Relaxed structures from a DFT study of the aqueous equilibrium [Mn(H2O)6]²⁺ + C2H4NO2⁻ ⇌ [Mn(C2H4NO2)(H2O)4]⁺ + 2 H2O; ligand, in any protonation state: glycinate

They can include metastable forms and fragments. Learned potentials proposed many of the starting structures.

A dissolved species (2 C, 12 H, 1 Mn, 1 N and 6 O atoms, charge +1, sextet), relaxed in B3LYP-D4 in a continuum of water:
22
pbc="F F F"
Mn -0.369 -0.106 -0.406
N 1.137 1.034 0.808
C 1.603 0.172 1.906
C 1.477 -1.322 1.581
O 0.698 -1.65 0.622
O 2.106 -2.133 2.288
H 1.915 1.262 0.184
H 0.801 1.927 1.174
H 2.642 0.386 2.202
H 0.97 0.349 2.79
O -1.814 -1.602 -1.224
O -1.308 1.529 -1.597
O -1.927 0.254 1.173
O 0.972 -0.268 -2.206
H -2.854 0.12 0.916
H -1.886 2.141 -1.112
H -1.507 -2.523 -1.241
H 1.595 -1.012 -2.177
H -0.721 2.093 -2.126
H -2.167 -1.433 -2.112
H -1.909 1.11 1.631
H 0.544 -0.328 -3.075

A dissolved species (2 C, 14 H, 1 Mn, 1 N and 7 O atoms, charge +1, sextet), relaxed in B3LYP-D4 in a continuum of water:
25
pbc="F F F"
Mn -0.578 -0.839 0.062
N 1.268 2.347 1.013
C 1.71 2.39 -0.386
C 0.948 1.395 -1.258
O 1.497 0.952 -2.294
O -0.217 1.045 -0.865
H 0.341 2.767 1.107
H 1.899 2.906 1.59
H 2.779 2.138 -0.434
H 1.592 3.388 -0.849
O -2.145 -0.179 1.506
O 0.963 -0.268 1.519
O 0.904 -1.668 -1.425
O -0.719 -2.89 0.899
O -2.293 -1.259 -1.314
H 1.116 0.744 1.455
H -2.531 -2.194 -1.43
H -1.882 0.51 2.137
H 0.557 -2.338 -2.035
H -1.558 -3.159 1.307
H 0.803 -0.47 2.453
H -0.461 -3.629 0.324
H 1.179 -0.91 -1.988
H -2.19 -0.909 -2.214
H -2.982 0.129 1.121

A dissolved species (2 C, 10 H, 1 Mn, 1 N and 5 O atoms, charge +1, sextet), relaxed in B3LYP-D4 in a continuum of water:
19
pbc="F F F"
Mn 0.387 0.031 -0.554
N -1.398 0.447 0.706
C -1.311 -0.385 1.918
C -0.455 -1.64 1.709
O -0.535 -2.56 2.541
O 0.332 -1.65 0.695
H -1.523 1.43 0.955
H -2.225 0.189 0.16
H -0.818 0.195 2.714
H -2.3 -0.685 2.296
O -0.579 0.259 -2.478
O 1.471 1.81 0.05
O 2.151 -0.74 -1.61
H -1.549 0.3 -2.512
H -0.313 -0.337 -3.197
H 2.219 2.121 -0.487
H 0.972 2.605 0.299
H 2.698 -0.115 -2.114
H 2.776 -1.274 -1.092

A dissolved species (2 C, 12 H, 1 Mn, 1 N and 6 O atoms, charge +1, sextet), relaxed in B3LYP-D4 in a continuum of water:
22
pbc="F F F"
Mn -0.443 0.176 0.176
N 1.397 -1.111 0.132
C 2.154 -0.796 -1.09
C 1.261 -0.257 -2.216
O 1.718 -0.244 -3.376
O 0.106 0.186 -1.889
H 1.087 -2.085 0.113
H 1.998 -1.023 0.954
H 2.726 -1.656 -1.47
H 2.878 0.003 -0.864
O 0.763 2.03 0.598
O -0.73 -0.025 2.38
O -2.21 1.518 -0.041
O -1.859 -1.545 -0.117
H 0.863 2.649 -0.143
H -2.172 2.395 0.374
H -2.199 -1.664 -1.018
H -0.493 -0.881 2.773
H -2.64 -1.585 0.459
H 0.494 2.576 1.354
H -3.084 1.161 0.185
H -1.615 0.177 2.726

A dissolved species (2 C, 14 H, 1 Mn, 1 N and 7 O atoms, charge +1, sextet), relaxed in B3LYP-D4 in a continuum of water:
25
pbc="F F F"
Mn -0.47 0.123 -0.029
N 1.813 0.143 -0.195
C 2.356 -1.22 -0.163
C 1.374 -2.236 -0.75
O 0.161 -1.86 -0.867
O 1.799 -3.372 -1.05
H 2.262 0.721 0.518
H 2.029 0.585 -1.092
H 3.323 -1.312 -0.683
H 2.521 -1.514 0.885
O -0.968 0.529 -2.182
O -0.131 0.019 2.192
O -2.515 1.176 0.27
O -2.042 -1.555 0.59
O -0.005 2.466 0.056
H -0.361 0.125 -2.823
H -1.05 1.458 -2.452
H 0.384 0.74 2.586
H -0.925 -0.062 2.744
H -2.557 2.144 0.214
H -2.981 0.948 1.09
H -2.932 -1.479 0.212
H -1.607 -2.268 0.089
H -0.395 2.932 0.813
H 0.916 2.769 0.028

A dissolved species (2 C, 14 H, 1 Mn, 1 N and 7 O atoms, charge +1, sextet), relaxed in B3LYP-D4 in a continuum of water:
25
pbc="F F F"
Mn 1.009 -0.264 0.099
N -2.453 1.405 -0.544
C -2.755 -0.031 -0.796
C -1.912 -0.855 0.186
O -0.849 -1.383 -0.268
O -2.26 -0.874 1.389
H -2.846 1.998 -1.283
H -2.862 1.719 0.343
H -3.828 -0.211 -0.645
H -2.477 -0.258 -1.831
O 0.327 -0.375 2.271
O 1.713 -0.705 -2.002
O 2.99 0.682 0.587
O 0.107 1.562 -0.281
O 2.06 -2.212 0.56
H -1.338 1.562 -0.484
H 0.364 0.464 2.758
H -0.631 -0.603 2.213
H 1.011 -0.676 -2.673
H 2.41 -0.12 -2.34
H 3.563 0.215 1.217
H 2.963 1.602 0.894
H 0.539 2.113 -0.95
H 2.263 -2.371 1.496
H 2.889 -2.384 0.086

A dissolved species (2 C, 16 H, 1 Mn, 1 N and 8 O atoms, charge +1, sextet), relaxed in B3LYP-D4 in a continuum of water:
28
pbc="F F F"
Mn -0.306 0.551 -0.243
N -0.701 -1.134 1.234
C 0.044 -2.415 1.14
C 1.496 -2.097 0.756
O 1.828 -2.251 -0.459
O 2.238 -1.6 1.645
H -1.705 -1.333 1.203
H -0.539 -0.715 2.153
H -0.423 -3.032 0.363
H 0.018 -2.963 2.094
O 1.288 1.078 1.439
O -1.451 1.805 1.346
O -0.093 2.51 -1.322
O 1.817 0.429 -1.297
O -0.474 -1.262 -1.773
O -2.438 0.633 -1.042
H 1.786 0.256 1.642
H 1.956 1.696 1.105
H -0.799 2.213 1.938
H -2.011 2.535 1.037
H 0.798 2.895 -1.325
H -0.682 3.227 -1.038
H 1.73 0.475 -2.261
H 2.116 -0.49 -1.12
H -0.349 -0.987 -2.694
H 0.315 -1.809 -1.559
H -2.569 0.297 -1.942
H -2.889 1.492 -1.021

A dissolved species with 12 outer waters (2 C, 36 H, 1 Mn, 1 N and 18 O atoms, charge +1, sextet), relaxed in B3LYP-D4 in a continuum of water:
58
pbc="F F F"
Mn 0.608 -0.043 0.757
N 2.73 -0.772 0.999
C 3.469 -0.588 -0.257
C 2.561 -0.565 -1.488
O 3.085 -0.71 -2.611
O 1.311 -0.362 -1.297
H 2.681 -1.764 1.244
H 3.222 -0.313 1.767
H 4.248 -1.35 -0.41
H 3.974 0.391 -0.24
O 1.377 2.062 0.801
O 0.192 0.05 2.969
O -1.372 0.826 0.173
O -0.31 -2.075 0.718
H 0.69 2.704 0.508
H -1.279 1.797 0.008
H -0.587 -2.301 -0.206
H 0.303 -0.822 3.428
H -1.081 -2.218 1.327
H 1.605 2.296 1.731
H -1.792 0.453 -0.649
H -0.765 0.267 3.06
O -0.182 3.67 -2.861
H -0.129 2.701 -3.076
H -0.899 4.014 -3.414
O 1.647 -0.383 -4.92
H 2.188 -0.516 -4.099
H 2.223 0.106 -5.526
O 0.326 -2.427 4.062
H 0.871 -2.957 3.429
H 0.672 -2.61 4.948
O -0.066 0.992 -3.247
H 0.405 0.622 -4.029
H 0.421 0.569 -2.497
O -2.508 0.398 2.614
H -2.279 0.632 1.681
H -3.149 1.056 2.92
O 1.906 2.14 3.499
H 1.5 2.821 4.056
H 1.271 1.386 3.502
O -0.752 3.443 -0.24
H -1.217 4.213 0.119
H -0.595 3.623 -1.206
O -2.166 -2.371 2.685
H -2.431 -1.428 2.75
H -1.437 -2.463 3.332
O -0.669 -2.325 -1.952
H 0.117 -1.742 -1.966
H -1.407 -1.694 -2.101
O 1.604 -3.587 1.95
H 0.911 -3.166 1.384
H 1.519 -4.541 1.802
O -2.328 -0.115 -2.164
H -3.219 0.154 -2.485
H -1.662 0.34 -2.732
O -4.855 0.597 -3.037
H -4.965 1.559 -3.11
H -5.536 0.325 -2.401

A dissolved species with 12 outer waters (2 C, 38 H, 1 Mn, 1 N and 19 O atoms, charge +1, sextet), relaxed in B3LYP-D4 in a continuum of water:
61
pbc="F F F"
Mn 0.089 -0.216 0.486
N 1.974 -1.214 1.391
C 3.001 -1.474 0.386
C 2.369 -1.776 -0.969
O 1.163 -1.415 -1.132
O 3.069 -2.336 -1.848
H 1.612 -2.094 1.766
H 2.362 -0.694 2.177
H 3.619 -0.572 0.253
H 3.683 -2.298 0.652
O -0.82 0.528 -1.621
O -0.312 -0.348 2.753
O -1.794 1.302 0.925
O -1.323 -1.949 0.402
O 1.394 1.605 0.301
H -0.298 0.202 -2.389
H -0.776 1.507 -1.713
H 0.306 0.162 3.333
H -1.218 -0.165 3.069
H -2.47 1.196 0.225
H -2.259 1.038 1.751
H -2.268 -1.799 0.646
H -1.33 -2.327 -0.511
H 0.871 2.42 0.492
H 1.699 1.709 -0.64
O -0.866 -2.835 -2.156
H -0.035 -2.326 -1.986
H -1.337 -2.327 -2.833
O -3.053 0.099 3.069
H -3.708 0.535 3.633
H -3.554 -0.45 2.42
O 0.755 0.056 -3.851
H 1.159 -0.826 -4.064
H 0.425 0.408 -4.69
O 1.995 2.059 -2.316
H 1.217 2.655 -2.341
H 1.703 1.297 -2.864
O -3.477 0.395 -1.166
H -4.013 0.895 -1.799
H -2.569 0.327 -1.554
O 1.938 -2.347 -4.278
H 2.351 -2.405 -3.371
H 1.264 -3.044 -4.291
O -0.432 3.599 0.736
H -0.527 4.274 1.424
H -1.064 2.866 0.949
O -3.938 -1.314 0.908
H -3.962 -0.721 0.119
H -4.639 -1.971 0.781
O -0.505 3.287 -1.965
H -0.545 3.627 -1.042
H -1.114 3.832 -2.485
O 3.301 1.655 2.266
H 3.69 2.541 2.313
H 2.683 1.679 1.495
O 1.543 0.983 4.249
H 1.211 1.792 4.669
H 2.205 1.291 3.58
O 0.129 -3.777 1.945
H -0.135 -3.654 2.869
H -0.434 -3.147 1.441
